Relaxed crystal structures

CuScS2 (I-42d), relaxed in r2SCANh:
{"group": "I-42d", "cell": {"a": 5.433, "c": 11.361}, "sites": [["Cu", "4a", 0, 0, 0], ["Sc", "4b", 0, 0, 0.5], ["S", "8d", 0.2313, 0.25, 0.125]]}

CuBTe2 (I-42d), relaxed in r2SCANh:
{"group": "I-42d", "cell": {"a": 5.682, "c": 10.685}, "sites": [["Cu", "4a", 0, 0, 0], ["B", "4b", 0, 0, 0.5], ["Te", "8d", 0.2863, 0.25, 0.125]]}

CuGaS2 (I-42d), relaxed in r2SCANh:
{"group": "I-42d", "cell": {"a": 5.324, "c": 10.495}, "sites": [["Cu", "4a", 0, 0, 0], ["Ga", "4b", 0, 0, 0.5], ["S", "8d", 0.2527, 0.25, 0.125]]}

AgCuAl2S4 (I-4), relaxed in r2SCANh:
{"group": "I-4", "cell": {"a": 5.496, "c": 10.466}, "sites": [["Cu", "2a", 0, 0, 0], ["Ag", "2c", 0, 0.5, 0.25], ["Al", "2b", 0, 0, 0.5], ["Al", "2d", 0, 0.5, 0.75], ["S", "8g", 0.2774, 0.2349, 0.1175]]}
